Relaxed surfaces of AgHg3Pd4 (P4/mmm)

Miller indices refer to the conventional cell with roughly a = 4.3 Å, c = 7.4 Å. A slab's termination, or an adsorbate's site, needn't be the most stable one. Unless it was free, the lattice is the bulk crystal's, which may come from another functional.

A (100) slab (2 Ag, 6 Hg and 8 Pd atoms), relaxed in r2SCAN with the first 8 atoms held:
16
Lattice="4.3107 0 0 0 7.3598 0 0 0 20.8661" pbc="T T F"
Hg 0 3.68 5.72
Ag 0 0 5.936
Pd 2.155 1.868 6.087
Pd 2.155 5.492 6.087
Hg 2.155 0 8.105
Pd 0 1.832 8.105
Hg 2.155 3.68 8.105
Pd 0 5.528 8.105
Ag 0 0 10.231
Hg 0 3.68 10.236
Pd 2.155 1.845 10.274
Pd 2.155 5.515 10.274
Pd 0 1.848 12.272
Pd 0 5.512 12.272
Hg 2.155 0 12.462
Hg 2.155 3.68 12.623

A (100) slab with H added as an adsorbate (4 Ag, 1 H, 12 Hg and 16 Pd atoms), relaxed in r2SCAN with the first 16 atoms held:
33
Lattice="4.3107 7.3598 0 -4.3107 7.3598 0 0 0 20.8661" pbc="T T F"
Hg -2.155 3.68 5.73
Hg 2.155 3.68 5.73
Hg -2.155 7.36 5.891
Hg 2.155 7.36 5.891
Pd 0 1.849 6.075
Pd 0 5.511 6.075
Pd 0 9.208 6.075
Pd 0 12.871 6.075
Ag 0 0 8.105
Hg 0 3.68 8.105
Pd -2.155 5.528 8.105
Pd 2.155 5.528 8.105
Ag 0 7.36 8.105
Pd -2.155 9.191 8.105
Pd 2.155 9.191 8.105
Hg 0 11.04 8.105
Hg -2.155 7.36 10.149
Hg 2.155 7.36 10.24
Pd -0.022 1.846 10.266
Hg -2.155 3.741 10.255
Pd 0.022 5.513 10.266
Pd 0.022 9.206 10.266
Hg -2.155 10.979 10.255
Pd -0.022 12.873 10.266
Pd 2.155 5.446 12.25
Pd -2.155 5.683 12.306
Pd -2.155 9.037 12.306
Pd 2.155 9.273 12.25
Ag 0.099 7.36 12.451
Ag 4.212 7.36 12.451
Hg 0 3.68 12.622
Hg 0 11.04 12.622
H -2.155 7.36 12.954

A (100) slab with H added as an adsorbate (4 Ag, 1 H, 12 Hg and 16 Pd atoms), relaxed in r2SCAN with the first 16 atoms held:
33
Lattice="4.3107 7.3598 0 -4.3107 7.3598 0 0 0 20.8661" pbc="T T F"
Hg -2.155 3.68 5.73
Hg 2.155 3.68 5.73
Hg -2.155 7.36 5.891
Hg 2.155 7.36 5.891
Pd 0 1.849 6.075
Pd 0 5.511 6.075
Pd 0 9.208 6.075
Pd 0 12.871 6.075
Ag 0 0 8.105
Hg 0 3.68 8.105
Pd -2.155 5.528 8.105
Pd 2.155 5.528 8.105
Ag 0 7.36 8.105
Pd -2.155 9.191 8.105
Pd 2.155 9.191 8.105
Hg 0 11.04 8.105
Hg -2.154 3.686 10.209
Hg 2.153 3.682 10.215
Hg -2.158 7.365 10.23
Hg 2.153 7.377 10.235
Pd -0.006 1.843 10.263
Pd 0.002 5.526 10.264
Pd -0.02 9.211 10.282
Pd -0.012 12.886 10.256
Pd -2.155 5.481 12.239
Pd 2.163 5.507 12.24
Pd 2.135 9.262 12.247
Pd -2.243 9.239 12.299
Ag -0.022 7.375 12.42
Ag -0.017 14.668 12.447
Hg -0.003 3.788 12.644
Hg -0.018 11.053 12.62
H -3.301 8.543 13.374

A (100) slab with H added as an adsorbate (4 Ag, 1 H, 12 Hg and 16 Pd atoms), relaxed in r2SCAN with the first 16 atoms held:
33
Lattice="4.3107 7.3598 0 -4.3107 7.3598 0 0 0 20.8661" pbc="T T F"
Hg -2.155 3.68 5.73
Hg 2.155 3.68 5.73
Hg -2.155 7.36 5.891
Hg 2.155 7.36 5.891
Pd 0 1.849 6.075
Pd 0 5.511 6.075
Pd 0 9.208 6.075
Pd 0 12.871 6.075
Ag 0 0 8.105
Hg 0 3.68 8.105
Pd -2.155 5.528 8.105
Pd 2.155 5.528 8.105
Ag 0 7.36 8.105
Pd -2.155 9.191 8.105
Pd 2.155 9.191 8.105
Hg 0 11.04 8.105
Hg -2.142 3.689 10.216
Hg 2.14 3.688 10.215
Hg -2.137 7.376 10.24
Hg 2.136 7.376 10.241
Pd -0.002 12.872 10.244
Pd -0.002 1.819 10.251
Pd -0.001 5.534 10.277
Pd 0 9.221 10.304
H 0.053 1.81 12.168
Pd -2.213 5.497 12.244
Pd 2.208 5.493 12.244
Pd -2.329 9.288 12.279
Pd 2.323 9.29 12.276
Ag 0 7.4 12.423
Ag -0.007 14.599 12.448
Hg -0.001 10.98 12.614
Hg -0.006 4.052 12.844

A (100) slab with H added as an adsorbate (4 Ag, 1 H, 12 Hg and 16 Pd atoms), relaxed in r2SCAN with the first 16 atoms held:
33
Lattice="4.3107 7.3598 0 -4.3107 7.3598 0 0 0 20.8661" pbc="T T F"
Hg 0 3.68 5.72
Hg 0 11.04 5.72
Ag 0 0 5.936
Ag 0 7.36 5.936
Pd -2.155 5.492 6.087
Pd 2.155 5.492 6.087
Pd -2.155 9.228 6.087
Pd 2.155 9.228 6.087
Pd 0 1.832 8.105
Hg -2.155 3.68 8.105
Hg 2.155 3.68 8.105
Pd 0 5.528 8.105
Hg -2.155 7.36 8.105
Hg 2.155 7.36 8.105
Pd 0 9.191 8.105
Pd 0 12.888 8.105
Hg -0.001 3.675 10.231
Ag -0.001 7.363 10.215
Ag 4.304 7.368 10.239
Hg -0.009 11.027 10.226
Pd -2.161 5.507 10.255
Pd 2.15 5.508 10.278
Pd -2.157 9.196 10.254
Pd 2.173 9.2 10.27
Pd -0.047 5.541 12.248
Pd 0.01 9.196 12.248
Pd 0.012 1.869 12.342
Pd -0.034 12.841 12.265
Hg -2.195 7.333 12.427
Hg 2.154 7.354 12.461
Hg 2.153 3.759 12.621
Hg 2.148 11.033 12.618
H 0.913 2.492 13.571

A (100) slab with S added as an adsorbate (4 Ag, 12 Hg, 16 Pd and 1 S atoms), relaxed in r2SCAN with the first 16 atoms held:
33
Lattice="4.3107 7.3598 0 -4.3107 7.3598 0 0 0 20.8661" pbc="T T F"
Hg -2.155 3.68 5.73
Hg 2.155 3.68 5.73
Hg -2.155 7.36 5.891
Hg 2.155 7.36 5.891
Pd 0 1.849 6.075
Pd 0 5.511 6.075
Pd 0 9.208 6.075
Pd 0 12.871 6.075
Ag 0 0 8.105
Hg 0 3.68 8.105
Pd -2.155 5.528 8.105
Pd 2.155 5.528 8.105
Ag 0 7.36 8.105
Pd -2.155 9.191 8.105
Pd 2.155 9.191 8.105
Hg 0 11.04 8.105
Hg -2.155 3.702 10.218
Hg -2.155 7.36 10.199
Hg -2.155 11.017 10.218
Pd -0.006 1.838 10.259
Pd 0.006 5.521 10.258
Hg 2.155 7.36 10.261
Pd 0.006 9.198 10.259
Pd -0.006 12.881 10.258
Pd 2.155 5.434 12.251
Pd -2.155 5.49 12.297
Pd -2.155 9.23 12.297
Pd 2.155 9.285 12.251
Ag 0.081 7.36 12.455
Ag 4.229 7.36 12.455
Hg 0 3.68 12.637
Hg 0 11.04 12.637
S -2.155 7.36 13.718

A (100) slab with S added as an adsorbate (4 Ag, 12 Hg, 16 Pd and 1 S atoms), relaxed in r2SCAN with the first 16 atoms held:
33
Lattice="4.3107 7.3598 0 -4.3107 7.3598 0 0 0 20.8661" pbc="T T F"
Hg -2.155 3.68 5.73
Hg 2.155 3.68 5.73
Hg -2.155 7.36 5.891
Hg 2.155 7.36 5.891
Pd 0 1.849 6.075
Pd 0 5.511 6.075
Pd 0 9.208 6.075
Pd 0 12.871 6.075
Ag 0 0 8.105
Hg 0 3.68 8.105
Pd -2.155 5.528 8.105
Pd 2.155 5.528 8.105
Ag 0 7.36 8.105
Pd -2.155 9.191 8.105
Pd 2.155 9.191 8.105
Hg 0 11.04 8.105
Pd 0 1.831 10.206
Hg -2.142 7.393 10.24
Hg 2.142 7.393 10.24
Hg -2.171 11.003 10.244
Hg 2.171 11.003 10.244
Pd 0 12.861 10.22
Pd 0 5.521 10.269
Pd 0 9.212 10.333
Pd -2.227 5.497 12.214
Pd 2.227 5.497 12.214
Ag 0 7.335 12.435
Pd -2.263 9.242 12.389
Pd 2.263 9.242 12.389
Ag 0 14.591 12.356
Hg 0 10.978 12.608
Hg 0 4.091 12.728
S 0 1.82 13.785
